Relaxed structures from a DFT study of these cases:
- an O vacancy with 2 N in place of 2 O beside it near the interface of amorphous SiO2 on amorphous InGaZnO4 (model 2)
- an O vacancy near the interface of amorphous SiO2 on amorphous InGaZnO4 (model 2)

They can include metastable forms and reference structures, such as a clean host or a free molecule. Learned potentials proposed many of the starting structures, and made any amorphous part.

A periodic cell (Ga20In20O150Si35Zn20), relaxed in r2SCAN:
245
Lattice="11 0 0 0 11 0 0 0 26.7144" pbc="T T T"
O 4.764 3.089 0
In 8.312 5.832 0.121
O 3.509 9.143 0.141
In 10.961 9.085 0.08
O 1.359 6.931 0.187
Zn 8.942 1.112 0.267
O 6.971 1.408 0.271
O 7.223 3.945 0.542
Zn 10.63 3.416 0.616
O 6.598 6.957 0.723
O 6.796 9.547 0.867
O 9.693 10.52 1.013
O 9.697 7.716 1.165
Ga 2.52 10.562 1.172
Zn 2.852 7.756 1.341
Zn 6 0.251 1.534
Zn 2.279 2.567 1.733
O 3.853 6.184 1.741
Zn 10.963 6.299 1.661
O 1.337 9.166 1.77
O 4.151 0.027 1.948
O 9.501 2.376 1.855
O 0.888 4.164 2.002
O 9.073 5.326 2.13
O 1.527 0.874 2.152
In 8.451 9.167 2.209
Zn 10.505 0.654 2.494
In 7.825 3.412 2.587
In 5.645 6.629 2.583
O 3.363 3.331 3.051
O 6.511 1.908 3.211
In 2.637 5.287 3.205
O 0.999 6.748 3.267
O 3.358 8.56 3.325
O 7.464 7.601 3.387
O 6.327 10.205 3.509
O 6.671 5.046 3.59
Ga 1.482 8.538 3.602
Ga 4.448 10.06 3.63
O 8.907 10.713 3.562
In 10.942 3.528 3.784
Ga 8.462 5.959 3.802
Zn 4.69 2.241 3.944
Zn 1.872 0.815 4.296
O 0.105 1.58 4.259
Ga 7.296 0.623 4.397
O 9.065 4.05 4.436
O 4.229 6.142 4.503
O 3.76 0.531 4.562
O 0.83 9.955 4.614
O 1.447 4.626 5.049
Zn 6.802 8.657 5.026
Zn 9.996 0.079 5.184
Ga 5.655 5.089 5.267
O 9.309 6.548 5.391
O 4.826 9.08 5.383
O 4.584 3.527 5.542
Ga 3.692 7.629 5.544
O 8.57 1.338 5.606
O 1.798 7.798 5.615
O 6.444 6.784 5.926
O 6.146 0.905 5.968
Ga 2.761 3.632 6.038
In 0.327 6.316 6.022
O 2.233 1.888 6.222
O 8.117 9.545 6.161
O 6.966 4.302 6.4
In 8.831 3.174 6.524
Ga 1.036 9.514 6.479
In 4.376 10.995 6.598
Ga 7.942 6.018 6.743
O 10.918 10.986 6.932
Zn 5.962 2.643 7.072
Zn 7.586 0.24 7.302
Ga 0.765 1.555 7.311
O 10.762 3.089 7.298
O 3.989 7.049 7.297
O 2.616 10.004 7.274
O 10.725 8.332 7.401
Ga 8.875 8.757 7.624
O 3.029 4.277 7.736
Zn 5.787 7.836 7.707
O 9.136 5.115 7.806
O 0.955 5.964 8.002
O 7.73 2.12 8.128
O 5.44 9.793 8.056
O 4.718 1.597 8.218
O 7.744 7.312 8.189
Ga 2.872 6.041 8.403
Zn 3.141 2.63 8.741
Zn 10.857 4.485 8.707
O 8.239 9.967 8.887
O 1.508 1.649 9.003
In 3.602 9.224 8.975
Ga 0.438 7.774 9.132
O 2.265 7.643 9.405
O 6.979 4.505 9.498
Ga 8.466 5.848 9.599
Ga 8.255 2.768 9.803
O 5.113 7.878 9.812
O 10.029 6.964 9.916
O 3.855 5.526 10.021
O 9.745 1.544 10.132
Zn 9.635 10.614 10.101
In 5.08 1.049 10.244
O 9.438 4.239 10.282
Ga 5.403 4.468 10.342
O 0.182 9.393 10.261
O 3.359 10.797 10.327
Ga 0.469 2.094 10.438
O 4.142 3.022 10.504
In 6.88 8.823 10.453
O 1.089 3.882 10.718
O 7.06 2.031 11.082
O 7.797 6.923 11.066
Ga 4.088 7.147 11.258
Ga 2.815 4.228 11.384
In 1.715 10.185 11.473
O 5.836 10.501 11.466
O 8.53 9.683 11.59
O 0.976 1.137 11.918
Zn 10.542 4.697 11.871
In 9.727 7.935 11.918
O 2.986 8.507 12.017
O 5.67 4.765 12.163
O 3.018 5.921 12.311
O 5.498 7.819 12.428
In 7.448 0.336 12.542
O 10.947 6.407 12.537
Zn 6.913 3.356 12.683
In 6.93 6.339 12.921
O 2.857 3.446 13.088
Zn 1.598 7.174 13.057
In 4.506 9.569 13.093
O 0.581 9.047 13.171
O 8.247 4.639 13.439
O 10.537 3.497 13.573
O 2.626 10.642 13.624
O 9.017 0.717 13.745
O 6.267 1.888 13.651
In 1.221 2.183 13.664
O 8.469 7.511 13.794
In 3.722 5.061 14.109
Si 1.331 9.933 14.316
O 5.837 10.527 14.329
Si 9.336 4.061 14.536
O 5.548 6.041 14.595
O 0.313 0.121 14.799
Si 5.761 1.037 14.925
Si 9.67 0.021 15.014
O 2.376 6.554 14.954
Si 8.415 8.101 15.296
O 9.159 9.519 15.257
O 4.276 1.505 15.372
O 8.451 3.014 15.394
O 1.819 2.634 15.515
O 4.269 8.223 15.526
O 1.743 9.044 15.599
O 9.951 5.02 15.716
O 6.839 8.091 15.748
Si 5.523 7.189 15.751
Si 2.72 7.803 15.931
Si 3.266 2.505 16.122
O 4.027 4.04 16.121
O 6.75 1.202 16.201
O 9.38 0.804 16.404
Si 8.189 1.881 16.509
O 9.118 7.288 16.493
Si 9.53 5.844 17.057
O 5.23 6.297 17.082
Si 4.793 4.773 17.417
O 2.674 7.571 17.52
O 3.114 2.082 17.651
O 6.059 3.881 17.807
O 8.321 5.136 17.882
O 8.221 2.497 18.003
O 10.681 6.104 18.165
O 0.747 0.864 18.377
Si 7.529 3.868 18.499
O 3.76 4.785 18.639
Si 2.009 1.845 18.785
Si 2.681 7.938 19.097
O 9.866 9.844 19.225
O 1.389 3.236 19.317
O 3.085 9.478 19.378
Si 10.883 0.096 19.53
Si 10.951 6.581 19.697
O 1.232 7.557 19.684
O 2.911 1.112 19.917
O 3.74 7.046 19.916
O 7.421 3.875 20.112
Si 3.877 5.458 20.117
O 9.994 1.184 20.363
O 9.786 7.485 20.391
Si 2.612 10.615 20.442
O 1.014 10.487 20.532
O 0.195 5.23 20.577
Si 9.344 9.033 20.578
Si 1.306 4.053 20.711
O 5.315 5.241 20.753
O 2.725 4.782 21.017
O 7.757 9.059 20.959
Si 6.544 4.421 21.372
Si 9.433 0.623 21.786
O 9.884 10.018 21.812
O 7.807 0.551 21.864
O 1.037 2.954 21.869
O 3.254 10.497 21.89
Si 7.283 10.024 22.208
O 5.921 3.229 22.277
O 7.408 5.431 22.254
O 5.694 9.847 22.316
O 10.049 1.567 22.942
Si 4.421 10.581 22.98
Si 0.468 2.308 23.227
O 4.917 1.062 23.375
O 8.791 7.406 23.363
O 9.651 5.011 23.475
Si 8.269 5.874 23.541
Si 5.351 2.587 23.634
O 7.902 9.77 23.693
O 1.367 1.225 24.055
O 3.984 3.295 24.215
O 0.462 3.487 24.326
O 3.807 9.865 24.283
Si 8.86 8.658 24.388
O 0.928 6.021 24.478
Si 10.766 4.902 24.607
O 6.483 2.748 24.799
O 7.54 5.626 24.932
O 10.315 9.114 24.853
O 3.144 7.347 24.969
O 5.536 8.371 25.423
Si 3.956 8.698 25.376
Si 2.078 6.296 25.584
Si 1.173 1.242 25.68
Si 3.488 3.438 25.747
O 8.094 8.193 25.765
O 2.817 4.882 25.967
O 10.733 1.78 26.212
O 10.186 4.912 26.151
O 2.353 2.328 26.286
O 1.502 10.789 26.288
Si 6.374 2.835 26.424
Si 6.68 8.323 26.535
